Relaxed surfaces of K2CN2 (C2/m)

Miller indices refer to the conventional cell with roughly a = 5.8 Å, b = 5.7 Å, c = 5.8 Å, beta = 109.0°. A slab's termination, or an adsorbate's site, needn't be the most stable one. Unless it was free, the lattice is the bulk crystal's, which may come from another functional.

A (001) slab (3 C, 6 K and 6 N atoms), relaxed in r2SCAN:
15
Lattice="4.056 0 0 -0.0678 4.0554 0 0 0 29.5692" pbc="T T F"
K 0.319 3.675 7.816
N 2.313 1.714 8.261
C 2.742 1.293 9.34
N 3.171 0.87 10.423
K 1.057 2.95 10.911
K 3.177 0.865 13.214
N 1.069 2.937 13.682
C 1.468 2.545 14.785
N 1.866 2.153 15.887
K 3.883 0.17 16.355
K 1.879 2.141 18.658
N 3.888 0.165 19.147
C 0.194 3.798 20.229
N 0.623 3.376 21.308
K 2.617 1.416 21.754

A (20-1) slab (6 C, 12 K and 12 N atoms), relaxed in r2SCAN:
30
Lattice="5.6879 0 0 2.844 5.5479 0 0 0 30.42" pbc="T T F"
K 2.844 4.425 7.931
N 5.688 4.913 7.919
C 2.844 0.58 8.14
K 5.688 2.261 8.337
N 2.844 1.787 8.423
N 2.844 5.47 10.596
K 5.688 5.042 10.784
C 5.688 1.108 10.942
K 2.844 2.745 11.136
N 5.688 2.297 11.285
N 2.844 0.497 13.466
K 5.688 0.057 13.604
C 2.844 1.688 13.796
K 5.688 3.315 13.974
N 2.844 2.879 14.126
N 5.688 1.05 16.294
K 2.844 0.615 16.446
C 5.688 2.241 16.624
K 2.844 3.872 16.816
N 5.688 3.432 16.954
N 2.844 1.633 19.135
K 5.688 1.184 19.284
C 2.844 2.821 19.478
K 5.688 4.435 19.636
N 2.844 4.007 19.824
N 5.688 2.143 21.997
K 2.844 1.668 22.083
C 5.688 3.349 22.28
N 5.688 4.564 22.501
K 2.844 5.052 22.489

A (010) slab (6 C, 12 K and 12 N atoms), relaxed in r2SCAN:
30
Lattice="5.7838 0 0 1.815 5.4424 0 0 0 29.7798" pbc="T T F"
C 0 0 7.809
N 5.159 1.067 7.819
K 2.372 1.615 7.794
K 5.226 3.828 7.794
N 2.44 4.375 7.819
C 2.892 0 10.608
N 2.339 1.106 10.61
K 5.283 1.554 10.632
K 2.315 3.888 10.632
N 5.26 4.337 10.61
C 0 0 13.474
N 5.222 1.101 13.474
K 2.395 1.563 13.464
K 5.204 3.879 13.464
N 2.377 4.341 13.474
C 2.892 0 16.306
N 2.33 1.101 16.306
K 5.287 1.563 16.316
K 2.312 3.879 16.316
N 5.269 4.341 16.306
K 2.392 1.554 19.148
K 5.207 3.888 19.148
C 0 0 19.171
N 5.231 1.106 19.17
N 2.368 4.337 19.17
C 2.892 0 21.971
N 2.267 1.067 21.961
K 5.264 1.615 21.986
K 2.334 3.828 21.986
N 5.332 4.375 21.961

A (150) slab (10 C, 20 K and 20 N atoms), relaxed in r2SCAN:
50
Lattice="5.737 0 0 1.1625 14.0084 0 0 0 26.3069" pbc="T T F"
K 5.938 3.914 7.731
N 2.784 4.781 7.949
C 3.706 5.575 8.139
N 4.634 6.373 8.352
K 1.477 7.224 8.499
K 4.299 9.095 8.94
N 1.204 9.922 9.138
C 2.054 10.798 9.329
N 2.901 11.674 9.541
K 5.532 12.436 9.696
K 1.439 0.354 10.153
N 4.069 1.136 10.284
C 4.894 2.051 10.318
N 5.737 2.959 10.366
K 2.629 3.845 10.568
K 5.22 5.763 11.081
N 2.1 6.665 11.268
C 2.981 7.51 11.455
N 3.862 8.358 11.648
K 6.49 9.238 11.875
K 3.398 11.108 12.315
N 6.035 12.014 12.474
C 1.176 12.863 12.664
N 2.051 13.715 12.856
K 3.517 0.564 13.086
K 0.39 2.499 13.221
N 3.018 3.357 13.451
C 3.894 4.208 13.643
N 4.771 5.058 13.833
K 1.671 5.963 13.992
K 4.317 7.834 14.432
N 1.208 8.714 14.659
C 2.088 9.562 14.852
N 2.97 10.407 15.039
K 5.587 11.309 15.226
K 2.441 13.227 15.739
N 3.908 0.103 15.941
C 4.751 1.012 15.989
N 5.575 1.927 16.023
K 2.468 2.709 16.154
K 5.274 4.635 16.611
N 2.169 5.398 16.766
C 3.015 6.274 16.978
N 3.865 7.15 17.169
K 0.771 7.977 17.366
K 3.593 9.848 17.807
N 6.173 10.699 17.955
C 1.364 11.496 18.168
N 2.285 12.29 18.358
K 4.868 13.157 18.576

A (15-1) slab (10 C, 20 K and 20 N atoms), relaxed in r2SCAN:
50
Lattice="6.7357 0 0 1.7838 12.0241 0 0 0 26.3674" pbc="T T F"
K 5.46 10.609 7.759
N 1.383 0.068 8.148
C 0.153 0.148 8.217
N 5.664 0.301 8.338
K 3.414 1.874 8.66
K 6.893 2.837 8.931
N 4.654 4.459 9.352
C 3.426 4.59 9.382
N 2.197 4.716 9.431
K 6.698 6.244 9.824
K 3.408 7.307 10.112
N 5.484 9.198 10.179
C 6.701 9.023 10.358
N 7.901 8.835 10.554
K 3.247 10.854 10.688
K 6.968 11.835 11.08
N 2.94 1.397 11.441
C 1.721 1.594 11.506
N 0.504 1.798 11.578
K 4.974 3.358 11.977
K 1.87 4.354 12.259
N 6.316 5.929 12.609
C 5.099 6.138 12.679
N 3.884 6.355 12.747
K 5.285 8.942 13.135
K 1.611 7.875 13.232
N 3.011 10.462 13.621
C 1.796 10.679 13.688
N 7.315 10.888 13.758
K 3.242 0.439 14.108
K 6.874 1.435 14.391
N 4.608 2.995 14.789
C 3.391 3.199 14.861
N 2.172 3.396 14.927
K 6.663 4.982 15.287
K 3.649 5.963 15.679
N 5.73 7.983 15.814
C 6.93 7.794 16.009
N 1.411 7.619 16.188
K 3.487 9.51 16.256
K 6.933 10.574 16.543
N 2.915 0.077 16.936
C 1.686 0.203 16.985
N 0.458 0.333 17.015
K 4.954 1.956 17.436
K 1.698 2.919 17.708
N 6.183 4.491 18.029
C 4.959 4.645 18.151
N 3.729 4.725 18.219
K 1.436 6.208 18.608

A (130) slab (6 C, 12 K and 12 N atoms), relaxed in r2SCAN:
30
Lattice="5.737 0 0 2.9923 8.7076 0 0 0 25.6814" pbc="T T F"
K 5.96 3.742 7.785
N 2.814 4.578 8.099
C 3.736 5.335 8.399
N 4.663 6.096 8.725
K 7.25 6.896 8.996
K 4.381 8.671 9.712
N 4.019 0.767 9.956
C 4.87 1.643 10.115
N 5.736 2.513 10.288
K 2.62 3.356 10.608
K 5.224 5.164 11.387
N 2.106 6.05 11.676
C 2.991 6.856 11.981
N 3.874 7.665 12.291
K 6.499 8.503 12.633
K 6.138 1.675 13.048
N 3.026 2.513 13.39
C 3.908 3.322 13.7
N 4.793 4.128 14.005
K 7.413 5.014 14.295
K 4.28 6.821 15.074
N 6.901 7.664 15.394
C 7.767 8.535 15.566
N 5.625 0.704 15.726
K 2.519 1.507 15.969
K 5.387 3.282 16.685
N 2.237 4.082 16.956
C 3.164 4.843 17.282
N 4.086 5.6 17.583
K 6.677 6.436 17.896

A (110) slab (4 C, 8 K and 8 N atoms), relaxed in r2SCAN:
20
Lattice="4.056 0 0 1.2941 5.5892 0 0 0 29.9659" pbc="T T F"
K 1.684 0.918 7.931
N 1.572 3.581 8.511
C 1.219 4.62 9.06
N 3.635 0.09 9.62
K 3.566 2.757 10.343
K 1.577 0.057 11.725
N 1.555 2.749 12.393
C 1.157 3.742 13.011
N 4.815 4.735 13.63
K 3.509 1.835 14.295
K 2.796 4.726 15.671
N 1.491 1.826 16.336
C 1.092 2.819 16.955
N 4.75 3.813 17.573
K 3.434 0.915 18.241
K 2.739 3.804 19.622
N 1.376 0.882 20.346
C 1.03 1.942 20.906
N 4.733 2.98 21.455
K 3.327 0.054 22.035
